Relaxed structures from a DFT study of interstitial H in amorphous In-Ga oxide (In:Ga = 1:5)

They can include metastable forms and reference structures, such as a clean host or a free molecule. Learned potentials proposed many of the starting structures, and made any amorphous part.

A periodic cell (Ga60HIn12O108, charge +1), relaxed in r2SCAN:
181
Lattice="12.9408 0 0 0 12.9408 0 0 0 12.9408" pbc="T T T"
O 9.58 12.27 0.118
Ga 6.162 5.353 0.217
In 12.169 8.201 0.184
O 6.002 8.58 0.262
Ga 10.032 1.168 0.371
O 8.281 1.733 0.423
O 5.79 2.027 0.435
O 2.876 2.25 0.392
Ga 7.825 8.306 0.432
Ga 5.122 10.3 0.432
O 8.489 9.97 0.674
In 2.736 0.226 0.785
O 7.571 4.293 0.817
O 1.102 8.485 0.931
O 6.492 11.612 0.867
Ga 5.621 0.268 1.138
O 0.178 3.367 1.12
O 12.932 6.134 1.101
O 11.683 0.573 1.168
O 10.471 2.752 1.345
Ga 9.41 4.226 1.253
O 11.818 10.835 1.368
Ga 1.963 3.385 1.522
Ga 1.917 6.793 1.503
O 10.6 8.259 1.53
O 1.391 11.84 1.469
O 2.805 5.042 1.605
Ga 7.085 2.575 1.745
O 8.059 7.158 1.833
In 2.238 9.972 1.82
O 5.585 5.969 1.909
Ga 12.081 2.183 2.144
O 10.421 5.473 2.149
In 9.946 10.186 2.093
O 4.425 10.434 2.214
Ga 12.7 12.354 2.242
O 4.192 0.182 2.351
O 6.884 0.853 2.559
Ga 4.32 4.861 2.718
O 3.08 8.026 2.676
O 0.609 1.133 2.788
Ga 9.73 7.125 2.801
Ga 12.217 5.847 2.866
O 8.362 3.226 3.009
O 5.296 3.278 2.999
Ga 6.758 6.856 3.144
O 2.103 3.199 3.371
O 1.153 6.488 3.385
O 9.649 11.838 3.371
Ga 4.418 9.03 3.509
Ga 7.932 12.654 3.535
O 1.272 9.704 3.736
Ga 4.86 11.931 3.667
O 6.126 8.458 3.782
O 9.116 8.979 3.796
O 11.228 2.163 3.937
O 11.327 7.164 3.926
O 6.684 11.387 3.926
O 12.391 11.847 4.047
O 12.674 4.506 4.116
Ga 9.446 2.291 4.246
O 8.548 6.286 4.191
Ga 1.588 1.604 4.306
Ga 1.641 4.812 4.336
O 3.469 5.281 4.312
Ga 1.817 8.006 4.32
Ga 4.78 2.204 4.445
H 9.768 9.193 4.484
In 7.379 4.27 4.573
O 6.068 5.817 4.594
O 4.128 10.518 4.647
Ga 1.025 11.207 4.808
O 4.829 0.406 4.939
O 8.543 0.83 4.932
Ga 10.762 11.538 4.944
O 2.027 12.789 4.893
In 7.31 9.731 5.032
Ga 12.107 3.149 5.255
O 3.463 8.184 5.277
Ga 11.832 8.082 5.416
O 3.191 2.21 5.509
O 6.156 2.867 5.528
O 9.125 3.614 5.485
In 4.445 6.402 5.701
O 11.466 9.89 5.675
O 0.685 2.292 5.797
Ga 8.863 6.801 5.914
O 0.581 7.534 5.877
O 8.984 10.847 5.89
Ga 3.322 0.331 6.176
O 1.59 4.855 6.263
Ga 3.65 9.962 6.343
O 1.705 10.45 6.305
O 7.569 8.002 6.368
O 10.679 12.784 6.383
Ga 8.729 12.589 6.517
O 10.396 7.69 6.639
O 6.891 12.854 6.672
Ga 6.779 1.761 6.808
O 11.328 3.359 6.886
O 5.899 9.938 6.854
Ga 2.065 3.055 7.035
O 3.937 11.774 7.11
Ga 0.718 6.177 7.212
Ga 9.514 3.729 7.341
O 9.079 5.581 7.3
Ga 5.698 11.721 7.514
In 10.389 9.687 7.591
O 4.435 6.487 7.705
O 8.092 2.643 7.826
O 2.609 1.151 7.86
O 3.708 3.537 7.944
Ga 7.013 8.844 7.918
O 3.152 9.094 7.944
Ga 1.497 9.93 8.024
O 5.767 1.808 8.333
O 12.055 6.083 8.294
Ga 10.852 12.829 8.252
Ga 10.244 6.543 8.417
O 8.431 9.895 8.441
O 8.975 12.783 8.437
O 12.872 9.159 8.543
Ga 12.072 3.067 8.607
O 0.943 3.405 8.592
Ga 4.521 4.925 8.743
O 1.609 6.778 8.711
Ga 3.317 7.478 8.948
O 11.121 11.15 8.898
O 11.847 1.196 8.992
Ga 4.091 1.917 9.061
O 6.353 4.703 9.123
O 10.417 3.736 9.159
O 1.392 11.369 9.222
O 6.249 11.607 9.224
Ga 2.169 0.05 9.402
Ga 6.934 2.912 9.369
O 6.573 7.802 9.377
O 10.47 8.232 9.388
Ga 8.067 11.502 9.439
O 3.968 0.126 9.831
In 12.837 7.434 9.787
O 9.05 5.977 9.897
Ga 7.194 6.113 9.976
O 3.876 5.925 10.12
In 12.662 10.558 10.247
Ga 1.469 3.104 10.431
O 3.328 2.861 10.517
O 3.575 8.49 10.499
O 1.227 1.15 10.579
O 8.182 2.876 10.743
O 5.751 2.279 10.829
Ga 9.681 9.16 10.841
Ga 12.288 1.125 10.87
O 12.487 3.144 10.881
Ga 9.981 3.173 10.859
Ga 5.292 12.228 10.878
O 8.59 10.625 10.97
In 5.529 8.427 11.144
O 0.707 8.801 11.214
O 7.125 12.825 11.377
O 10.565 1.555 11.548
Ga 9.919 6.247 11.502
O 11.764 6.63 11.515
O 5.577 10.499 11.515
O 12.309 12.264 11.452
O 1.578 4.608 11.61
O 6.598 6.424 11.707
Ga 3.216 5.447 11.774
O 11.197 9.783 11.777
Ga 7.201 1.69 11.874
O 9.021 7.798 11.963
Ga 2.409 8.635 11.984
Ga 4.386 2.631 12.126
O 10.167 4.561 12.255
O 4.636 4.474 12.527
In 12.558 4.669 12.484
O 4.412 12.876 12.529
Ga 7.921 11.492 12.577
O 2.808 6.959 12.724
Ga 11.218 11.511 12.7
O 3.245 9.99 12.893

A periodic cell (Ga60HIn12O108, charge +1), relaxed in HSE06:
181
Lattice="12.9408 0 0 0 12.9408 0 0 0 12.9408" pbc="T T T"
O 9.599 12.275 0.09
Ga 6.177 5.346 0.227
In 12.182 8.185 0.17
O 6.026 8.594 0.228
Ga 10.055 1.167 0.351
O 8.3 1.714 0.389
O 2.889 2.242 0.431
Ga 7.841 8.318 0.423
Ga 5.119 10.297 0.417
O 5.806 2.021 0.458
O 8.521 9.975 0.667
In 2.773 0.222 0.81
O 7.6 4.284 0.802
O 6.501 11.593 0.839
O 1.092 8.48 0.95
Ga 5.649 0.253 1.139
O 0.183 3.371 1.137
O 12.935 6.126 1.094
O 11.685 0.589 1.178
Ga 9.441 4.254 1.198
O 10.459 2.759 1.335
O 11.819 10.859 1.358
Ga 1.963 3.379 1.55
Ga 1.916 6.792 1.506
O 10.627 8.26 1.524
O 1.416 11.86 1.494
O 2.803 5.038 1.629
Ga 7.159 2.537 1.708
O 8.064 7.178 1.825
In 2.236 9.971 1.809
O 5.619 5.941 1.935
O 10.425 5.482 2.135
In 9.971 10.174 2.087
Ga 12.066 2.196 2.15
O 4.423 10.425 2.197
Ga 12.707 12.366 2.241
O 4.229 0.164 2.353
O 6.936 0.823 2.526
Ga 4.317 4.87 2.739
O 3.083 8.027 2.677
O 0.579 1.145 2.82
Ga 9.733 7.128 2.79
Ga 12.219 5.855 2.86
O 8.332 3.21 3.025
O 5.273 3.297 3.076
Ga 6.788 6.855 3.162
O 2.095 3.2 3.397
O 1.153 6.495 3.383
O 9.656 11.807 3.375
Ga 4.424 9.037 3.489
Ga 7.951 12.636 3.538
O 1.3 9.715 3.733
Ga 4.868 11.938 3.687
O 6.124 8.453 3.784
O 9.122 8.99 3.785
O 11.2 2.207 3.936
O 11.323 7.165 3.917
O 6.686 11.392 3.943
O 12.399 11.829 4.041
O 12.674 4.524 4.116
O 8.541 6.301 4.171
Ga 1.559 1.609 4.332
Ga 9.423 2.308 4.265
Ga 1.639 4.823 4.343
O 3.464 5.307 4.327
Ga 1.823 8.012 4.309
Ga 4.742 2.217 4.493
In 7.296 4.219 4.549
H 9.765 9.203 4.475
O 6.087 5.833 4.631
O 4.133 10.514 4.637
Ga 1.034 11.206 4.807
O 4.794 0.414 4.949
O 8.559 0.814 4.924
Ga 10.771 11.536 4.936
O 2.005 12.8 4.918
In 7.309 9.724 5.026
Ga 12.1 3.172 5.247
O 3.458 8.189 5.277
Ga 11.817 8.079 5.411
O 3.159 2.21 5.543
O 9.047 3.618 5.494
O 6.12 2.856 5.58
In 4.453 6.428 5.696
O 11.434 9.88 5.665
O 0.658 2.304 5.812
Ga 8.846 6.789 5.899
O 0.569 7.538 5.862
O 8.962 10.841 5.896
Ga 3.301 0.326 6.196
O 1.568 4.856 6.268
Ga 3.643 9.96 6.331
O 1.704 10.447 6.309
O 7.572 8.007 6.364
O 10.673 12.766 6.374
Ga 8.721 12.585 6.508
O 10.378 7.694 6.626
O 6.887 12.871 6.689
O 5.905 9.938 6.847
Ga 6.767 1.769 6.856
O 11.294 3.361 6.865
Ga 2.053 3.064 7.045
O 3.942 11.765 7.102
Ga 0.715 6.197 7.203
Ga 9.489 3.742 7.336
O 9.088 5.592 7.295
Ga 5.7 11.712 7.506
In 10.336 9.696 7.56
O 4.426 6.476 7.695
O 2.612 1.139 7.879
O 8.084 2.653 7.851
Ga 7.006 8.839 7.911
O 3.166 9.092 7.94
O 3.684 3.536 7.975
Ga 1.52 9.936 8.034
Ga 10.855 12.809 8.237
O 12.057 6.115 8.284
O 5.758 1.834 8.375
Ga 10.249 6.569 8.399
O 8.412 9.892 8.44
O 8.982 12.759 8.426
Ga 12.056 3.043 8.569
O 0.921 3.385 8.595
O 12.915 9.153 8.571
Ga 4.523 4.926 8.739
O 1.611 6.777 8.702
Ga 3.317 7.47 8.94
O 11.139 11.126 8.853
O 11.83 1.188 8.98
Ga 4.077 1.919 9.081
O 6.352 4.718 9.131
O 10.428 3.731 9.152
O 1.401 11.365 9.234
O 6.247 11.618 9.216
Ga 2.173 0.044 9.416
Ga 6.929 2.937 9.391
O 6.57 7.805 9.377
O 10.46 8.248 9.368
Ga 8.057 11.498 9.434
O 3.966 0.129 9.85
In 12.855 7.432 9.785
O 9.054 5.992 9.886
Ga 7.198 6.124 9.985
O 3.865 5.911 10.113
In 12.661 10.549 10.229
Ga 1.461 3.096 10.432
O 3.319 2.841 10.547
O 3.581 8.463 10.5
O 1.217 1.146 10.568
O 8.195 2.866 10.739
Ga 9.992 3.172 10.846
Ga 9.688 9.162 10.832
Ga 12.288 1.122 10.854
O 5.758 2.311 10.861
O 12.496 3.136 10.909
Ga 5.289 12.223 10.88
O 8.591 10.623 10.96
In 5.531 8.434 11.132
O 0.708 8.789 11.226
O 12.299 12.254 11.424
O 7.12 12.819 11.373
O 10.575 1.559 11.535
Ga 9.938 6.256 11.477
O 11.777 6.634 11.504
O 5.539 10.492 11.495
O 1.583 4.605 11.604
O 6.597 6.415 11.711
Ga 3.219 5.445 11.77
O 11.207 9.778 11.762
Ga 7.206 1.68 11.858
O 9.032 7.799 11.952
Ga 2.413 8.622 11.977
Ga 4.392 2.642 12.153
O 10.179 4.573 12.234
O 4.636 4.483 12.544
In 12.585 4.659 12.485
O 4.422 12.865 12.545
Ga 7.942 11.494 12.572
O 2.792 6.949 12.724
Ga 11.224 11.498 12.68
O 3.238 9.971 12.892

A periodic cell (Ga60HIn12O108, charge -1), relaxed in r2SCAN:
181
Lattice="12.9408 0 0 0 12.9408 0 0 0 12.9408" pbc="T T T"
In 12.24 8.152 0.147
O 9.586 12.293 0.059
Ga 6.136 5.341 0.19
O 6.048 8.589 0.248
Ga 10.046 1.187 0.365
O 8.302 1.772 0.411
O 5.805 2.01 0.402
O 2.897 2.252 0.43
Ga 7.875 8.297 0.39
Ga 5.154 10.292 0.427
O 8.563 9.966 0.552
In 2.745 0.232 0.814
O 7.545 4.297 0.845
O 6.535 11.595 0.848
O 1.161 8.466 0.951
Ga 5.644 0.246 1.105
O 0.255 3.369 1.147
O 0.016 6.114 1.113
O 11.698 0.589 1.171
O 10.526 2.792 1.309
Ga 9.403 4.242 1.293
O 11.845 10.851 1.327
O 10.64 8.205 1.392
O 1.421 11.815 1.478
Ga 2.043 3.414 1.589
Ga 1.982 6.776 1.562
Ga 7.06 2.598 1.743
O 2.875 5.059 1.724
O 8.096 7.084 1.733
O 5.525 6.046 1.798
In 2.292 9.955 1.859
In 10.003 10.145 2.047
Ga 12.128 2.195 2.133
O 10.394 5.488 2.217
O 4.496 10.408 2.219
Ga 12.721 12.348 2.228
O 4.229 0.155 2.337
O 6.897 0.863 2.52
O 3.13 8.029 2.712
O 0.658 1.123 2.774
Ga 9.741 7.228 2.817
O 5.249 3.243 2.946
Ga 4.425 4.955 2.893
Ga 12.221 5.854 2.876
O 8.403 3.224 2.982
Ga 6.775 6.848 3.007
O 9.68 11.864 3.308
O 2.13 3.209 3.439
O 1.184 6.505 3.408
O 9.213 8.958 3.537
Ga 7.987 12.682 3.46
Ga 4.46 9.039 3.558
Ga 4.9 11.935 3.669
O 6.148 8.38 3.839
O 1.31 9.683 3.761
O 11.285 2.18 3.916
O 11.368 7.196 3.892
O 6.741 11.41 3.886
O 12.416 11.822 4.024
O 12.714 4.518 4.112
Ga 9.503 2.291 4.208
O 8.458 6.35 4.235
Ga 1.601 1.595 4.321
O 5.976 5.636 4.256
Ga 4.797 2.231 4.445
Ga 1.705 4.855 4.384
Ga 1.866 7.991 4.383
O 3.506 5.39 4.472
In 7.495 4.322 4.572
O 4.116 10.559 4.633
In 7.648 9.733 4.673
Ga 1.04 11.183 4.828
O 4.86 0.426 4.924
O 8.56 0.857 4.877
Ga 10.787 11.493 4.922
O 2.041 12.78 4.899
Ga 12.153 3.176 5.255
O 3.545 8.209 5.302
Ga 11.771 8.114 5.4
O 3.218 2.198 5.539
O 6.213 2.897 5.489
O 9.193 3.591 5.462
In 4.821 6.574 5.74
O 0.684 2.244 5.815
O 11.591 9.929 5.75
O 9.1 10.928 5.828
O 0.554 7.539 5.88
Ga 8.553 6.933 5.99
H 8.244 8.613 5.953
Ga 3.346 0.322 6.175
O 1.489 4.792 6.295
O 1.758 10.452 6.321
O 10.735 12.851 6.339
Ga 3.732 9.94 6.36
Ga 8.778 12.65 6.449
O 10.326 7.711 6.644
O 6.926 12.848 6.627
O 6.781 7.082 6.717
Ga 6.782 1.76 6.774
O 5.794 9.859 6.819
O 11.345 3.353 6.878
Ga 2.056 3.033 7.054
O 3.981 11.784 7.102
O 9.101 5.584 7.235
Ga 0.707 6.186 7.207
Ga 9.528 3.752 7.326
Ga 5.751 11.665 7.445
In 10.313 9.69 7.516
O 4.206 6.415 7.67
O 8.106 2.64 7.798
Ga 6.817 8.633 7.776
O 2.602 1.123 7.866
O 3.683 3.492 7.985
O 3.173 9.088 7.976
Ga 1.531 9.927 8.029
Ga 10.873 12.797 8.203
O 5.769 1.804 8.297
O 12.034 6.082 8.269
Ga 10.235 6.576 8.336
O 8.288 9.729 8.251
O 8.988 12.688 8.373
Ga 12.066 3.037 8.588
O 0.932 3.361 8.621
O 12.932 9.144 8.586
Ga 4.484 4.924 8.718
O 1.569 6.745 8.743
O 11.112 11.108 8.842
O 11.835 1.17 8.986
Ga 3.272 7.457 8.963
Ga 4.106 1.898 9.074
O 6.321 4.693 9.099
O 10.425 3.711 9.157
O 1.395 11.363 9.235
O 6.261 11.622 9.177
Ga 6.927 2.914 9.338
Ga 8.059 11.339 9.274
Ga 2.17 0.043 9.407
O 6.495 7.804 9.418
O 10.479 8.24 9.37
O 3.971 0.112 9.835
O 9.027 5.977 9.84
In 12.807 7.41 9.786
Ga 7.163 6.12 9.938
O 3.873 5.908 10.13
In 12.646 10.534 10.221
O 3.309 2.812 10.54
Ga 1.459 3.08 10.453
O 3.522 8.463 10.532
O 1.218 1.126 10.59
O 8.171 2.877 10.719
O 5.742 2.264 10.795
Ga 9.696 9.14 10.83
Ga 12.277 1.113 10.862
O 12.489 3.117 10.926
Ga 9.971 3.172 10.859
O 8.597 10.606 10.86
Ga 5.309 12.221 10.859
In 5.488 8.407 11.159
O 0.675 8.751 11.275
Ga 9.909 6.221 11.447
O 12.3 12.251 11.422
O 7.095 12.835 11.4
O 10.55 1.547 11.529
O 11.761 6.576 11.491
O 5.578 10.494 11.495
O 1.575 4.598 11.612
O 6.588 6.394 11.686
O 11.198 9.79 11.74
Ga 3.215 5.428 11.773
Ga 7.203 1.698 11.865
O 9.007 7.77 11.895
Ga 2.392 8.6 12.043
Ga 4.383 2.606 12.123
O 10.137 4.557 12.245
O 4.625 4.439 12.504
In 12.565 4.644 12.513
Ga 7.939 11.485 12.506
O 4.406 12.86 12.529
Ga 11.206 11.496 12.664
O 2.832 6.92 12.757
O 3.276 9.958 12.915

A periodic cell (Ga60HIn12O108, charge -1), relaxed in HSE06:
181
Lattice="12.9408 0 0 0 12.9408 0 0 0 12.9408" pbc="T T T"
O 9.601 12.295 0.037
In 12.259 8.129 0.135
Ga 6.148 5.332 0.196
O 6.065 8.598 0.214
Ga 10.065 1.185 0.35
O 8.32 1.761 0.386
O 5.82 2.003 0.416
Ga 7.885 8.302 0.382
Ga 5.149 10.284 0.419
O 2.908 2.242 0.461
O 8.586 9.964 0.549
In 2.781 0.226 0.838
O 7.569 4.287 0.833
O 6.539 11.574 0.829
O 1.158 8.458 0.964
Ga 5.669 0.231 1.104
O 0.017 6.103 1.108
O 11.696 0.598 1.183
O 0.259 3.367 1.158
O 10.518 2.794 1.304
Ga 9.425 4.259 1.253
O 11.848 10.87 1.315
O 10.672 8.204 1.382
O 1.444 11.832 1.501
Ga 2.043 3.408 1.608
Ga 1.984 6.775 1.569
Ga 7.121 2.568 1.714
O 2.872 5.055 1.742
O 8.097 7.096 1.728
O 5.551 6.018 1.815
In 2.291 9.951 1.849
In 10.03 10.132 2.031
Ga 12.117 2.201 2.139
O 10.397 5.492 2.203
O 4.486 10.398 2.208
Ga 12.728 12.355 2.229
O 4.265 0.137 2.339
O 6.943 0.84 2.491
O 3.132 8.029 2.715
O 0.629 1.129 2.803
Ga 9.746 7.225 2.799
Ga 4.421 4.956 2.907
Ga 12.223 5.862 2.872
O 8.385 3.216 2.995
O 5.225 3.251 2.994
Ga 6.788 6.845 3.017
O 9.684 11.83 3.307
O 1.185 6.511 3.407
O 2.114 3.209 3.456
Ga 4.464 9.043 3.549
O 9.229 8.954 3.51
Ga 8.006 12.668 3.461
Ga 4.911 11.939 3.689
O 6.158 8.393 3.807
O 1.338 9.693 3.759
O 11.264 2.219 3.917
O 11.361 7.192 3.888
O 6.751 11.411 3.895
O 12.423 11.803 4.02
O 12.713 4.536 4.117
Ga 9.487 2.305 4.225
O 8.443 6.346 4.226
Ga 1.578 1.601 4.34
O 5.969 5.652 4.281
Ga 1.702 4.862 4.389
Ga 1.874 7.997 4.374
Ga 4.777 2.243 4.479
O 3.499 5.402 4.479
In 7.449 4.299 4.556
In 7.674 9.723 4.628
O 4.132 10.554 4.633
Ga 1.052 11.184 4.825
O 4.837 0.435 4.93
O 8.578 0.841 4.868
Ga 10.79 11.488 4.918
O 2.025 12.793 4.916
Ga 12.148 3.196 5.251
O 3.55 8.21 5.3
Ga 11.755 8.11 5.396
O 6.199 2.892 5.518
O 9.138 3.593 5.474
O 3.199 2.203 5.561
In 4.806 6.577 5.747
O 11.566 9.919 5.747
O 0.668 2.26 5.826
O 9.091 10.926 5.817
O 0.54 7.542 5.868
H 8.213 8.631 5.942
Ga 8.536 6.922 5.98
Ga 3.333 0.326 6.185
O 1.478 4.799 6.299
O 1.76 10.453 6.321
O 10.73 12.835 6.332
Ga 3.739 9.94 6.364
Ga 8.769 12.641 6.441
O 10.296 7.723 6.63
O 6.921 12.864 6.644
O 6.777 7.096 6.711
Ga 6.775 1.77 6.808
O 11.32 3.358 6.864
O 5.76 9.862 6.861
Ga 2.05 3.044 7.061
O 3.979 11.79 7.099
O 9.104 5.595 7.236
Ga 0.699 6.202 7.198
Ga 9.51 3.765 7.328
In 10.276 9.7 7.492
Ga 5.745 11.67 7.453
O 4.215 6.414 7.676
O 8.097 2.653 7.819
Ga 6.808 8.637 7.773
O 2.607 1.12 7.88
O 3.665 3.498 8.01
O 3.164 9.081 7.974
Ga 1.538 9.935 8.031
O 8.273 9.739 8.239
Ga 10.874 12.782 8.189
O 5.76 1.831 8.322
O 12.029 6.117 8.257
Ga 10.231 6.599 8.327
O 8.994 12.669 8.361
Ga 12.055 3.017 8.557
O 0.914 3.348 8.621
O 0.015 9.144 8.609
Ga 4.485 4.925 8.724
O 1.564 6.745 8.734
O 11.12 11.092 8.81
O 11.82 1.164 8.975
Ga 3.265 7.451 8.96
Ga 4.093 1.9 9.087
O 6.319 4.705 9.115
O 10.435 3.706 9.154
O 1.394 11.364 9.237
O 6.265 11.646 9.18
Ga 8.054 11.338 9.272
Ga 2.173 0.038 9.412
Ga 6.921 2.933 9.356
O 6.507 7.808 9.424
O 10.464 8.252 9.357
O 3.969 0.114 9.849
O 9.031 5.985 9.838
In 12.817 7.412 9.783
Ga 7.169 6.128 9.951
O 3.853 5.895 10.128
In 12.641 10.534 10.207
Ga 1.455 3.073 10.451
O 3.53 8.439 10.535
O 1.21 1.124 10.572
O 3.305 2.794 10.562
O 8.18 2.865 10.716
Ga 12.278 1.113 10.847
O 5.748 2.283 10.819
Ga 9.701 9.141 10.826
O 12.501 3.11 10.95
Ga 9.977 3.172 10.852
O 8.591 10.599 10.854
Ga 5.306 12.222 10.866
In 5.493 8.422 11.143
O 0.676 8.735 11.284
Ga 9.926 6.227 11.431
O 12.296 12.248 11.401
O 7.091 12.83 11.41
O 10.561 1.553 11.522
O 11.775 6.574 11.48
O 5.541 10.492 11.482
O 1.582 4.589 11.611
O 6.59 6.385 11.692
O 11.207 9.793 11.721
Ga 3.217 5.423 11.775
Ga 7.207 1.69 11.856
O 9.022 7.77 11.892
Ga 2.395 8.586 12.039
Ga 4.388 2.61 12.143
O 10.145 4.564 12.231
O 4.626 4.442 12.513
In 12.592 4.632 12.514
Ga 7.955 11.484 12.505
O 4.415 12.857 12.543
Ga 11.214 11.491 12.648
O 2.817 6.909 12.759
O 3.268 9.941 12.915

A periodic cell (Ga60HIn12O108, charge +1), relaxed in r2SCAN:
181
Lattice="12.9408 0 0 0 12.9408 0 0 0 12.9408" pbc="T T T"
Ga 6.132 5.317 0.127
O 9.571 12.312 0.098
In 12.086 8.119 0.284
O 6.068 8.593 0.266
Ga 10.024 1.196 0.392
O 8.285 1.79 0.427
O 5.796 2.019 0.42
O 2.87 2.243 0.373
Ga 5.121 10.277 0.435
Ga 7.894 8.337 0.518
O 8.556 10.006 0.726
In 2.747 0.226 0.776
O 7.533 4.319 0.845
O 1.036 8.46 0.898
O 6.48 11.592 0.871
Ga 5.635 0.262 1.127
O 0.167 3.325 1.078
O 12.89 6.101 1.129
O 11.656 0.579 1.218
Ga 9.381 4.237 1.32
O 10.466 2.77 1.397
O 1.381 11.834 1.407
Ga 1.941 3.371 1.495
Ga 1.877 6.782 1.477
O 10.491 8.213 1.541
O 11.765 10.842 1.498
O 2.748 5.041 1.57
O 5.404 5.974 1.736
In 2.183 9.948 1.743
Ga 7.048 2.595 1.763
O 7.985 7.082 1.853
Ga 12.083 2.19 2.167
O 10.354 5.511 2.209
O 4.363 10.443 2.192
Ga 12.735 12.375 2.228
O 4.202 0.19 2.338
In 9.924 10.111 2.293
O 6.914 0.843 2.551
O 3.003 8.021 2.634
Ga 4.262 4.83 2.686
O 0.658 1.154 2.758
O 5.251 3.253 2.918
Ga 12.143 5.851 2.894
Ga 6.52 6.859 2.921
Ga 9.625 7.181 2.942
O 8.359 3.239 3.015
O 2.109 3.234 3.35
O 1.105 6.488 3.402
Ga 4.266 9.077 3.509
O 9.692 11.867 3.495
Ga 7.916 12.643 3.586
O 5.931 8.386 3.734
O 1.274 9.73 3.711
Ga 4.858 11.959 3.665
O 9.044 8.901 3.79
O 11.327 7.223 3.928
O 6.662 11.355 3.886
O 11.242 2.09 3.972
O 12.64 4.471 4.088
O 12.557 11.922 4.068
Ga 9.451 2.282 4.227
Ga 1.638 1.639 4.282
Ga 1.616 4.836 4.321
O 3.455 5.304 4.295
O 8.666 6.2 4.338
Ga 1.738 8.013 4.325
Ga 4.823 2.259 4.432
O 6.04 5.783 4.383
In 7.511 4.386 4.598
O 4.054 10.578 4.642
In 7.291 9.56 4.814
Ga 1.212 11.247 4.767
O 2.143 12.84 4.848
O 4.9 0.459 4.926
Ga 10.966 11.712 4.898
O 8.531 0.846 4.958
Ga 12.108 3.138 5.269
O 3.411 8.216 5.25
Ga 11.713 8.211 5.386
O 3.23 2.254 5.492
O 6.216 2.954 5.481
O 9.19 3.572 5.501
In 4.512 6.478 5.599
O 0.715 2.299 5.775
O 11.256 10.013 5.763
H 9.433 10.341 5.829
O 0.488 7.648 5.869
O 8.614 10.866 5.892
Ga 8.924 6.863 5.986
Ga 3.396 0.384 6.172
O 1.526 4.898 6.244
O 7.51 7.96 6.329
O 1.722 10.503 6.321
Ga 3.7 9.995 6.376
O 10.641 12.717 6.433
Ga 8.716 12.639 6.544
O 10.44 7.717 6.744
O 6.893 12.902 6.694
Ga 6.787 1.817 6.766
O 5.868 9.927 6.843
O 11.36 3.326 6.917
Ga 2.058 3.095 7.016
O 3.982 11.813 7.102
Ga 0.684 6.256 7.173
O 9.109 5.573 7.333
Ga 9.545 3.715 7.351
Ga 5.742 11.714 7.509
O 4.454 6.5 7.62
O 2.63 1.152 7.845
O 8.118 2.629 7.826
O 3.696 3.547 7.909
Ga 7.08 8.886 7.861
O 3.136 9.113 7.941
In 10.7 9.577 7.88
Ga 1.475 9.931 8.013
O 5.763 1.863 8.285
O 12.081 6.074 8.335
Ga 10.845 12.815 8.324
O 8.576 9.85 8.403
Ga 10.269 6.462 8.492
O 12.814 9.189 8.517
O 8.983 12.756 8.458
Ga 12.09 3.063 8.65
O 0.96 3.386 8.588
Ga 4.541 4.938 8.658
O 1.601 6.865 8.656
Ga 3.346 7.477 8.902
O 11.845 1.187 9.024
Ga 4.096 1.92 9.023
O 6.365 4.707 9.071
O 11.153 11.2 9.099
O 10.432 3.755 9.179
O 1.408 11.363 9.224
O 6.314 11.545 9.214
O 6.65 7.831 9.334
Ga 2.208 0.041 9.385
Ga 6.939 2.912 9.358
Ga 8.13 11.411 9.426
O 10.543 8.157 9.543
O 4.015 0.107 9.79
In 12.854 7.433 9.818
O 9.059 5.959 9.937
Ga 7.204 6.119 9.921
O 3.828 5.889 10.035
Ga 1.482 3.074 10.418
In 12.758 10.609 10.383
O 3.33 2.816 10.492
O 3.686 8.452 10.463
O 1.236 1.114 10.568
O 8.184 2.884 10.738
O 5.768 2.256 10.805
Ga 12.299 1.109 10.908
O 12.501 3.12 10.859
Ga 9.978 3.178 10.874
Ga 5.325 12.227 10.869
Ga 9.729 9.144 10.96
O 8.587 10.571 10.998
In 5.638 8.445 11.123
O 0.812 8.839 11.104
O 7.132 12.819 11.403
Ga 9.922 6.23 11.545
O 5.574 10.502 11.52
O 10.579 1.573 11.574
O 1.57 4.586 11.582
O 6.566 6.408 11.637
O 11.781 6.615 11.554
O 12.338 12.276 11.595
Ga 3.206 5.433 11.714
Ga 7.211 1.692 11.876
Ga 2.482 8.609 11.896
O 11.253 9.768 11.866
O 9.021 7.773 12.02
Ga 4.383 2.583 12.096
O 10.176 4.546 12.28
O 4.614 4.437 12.446
In 12.557 4.651 12.476
O 4.416 12.903 12.504
Ga 7.932 11.491 12.605
O 2.756 6.936 12.668
Ga 11.194 11.493 12.808
O 3.249 9.956 12.858
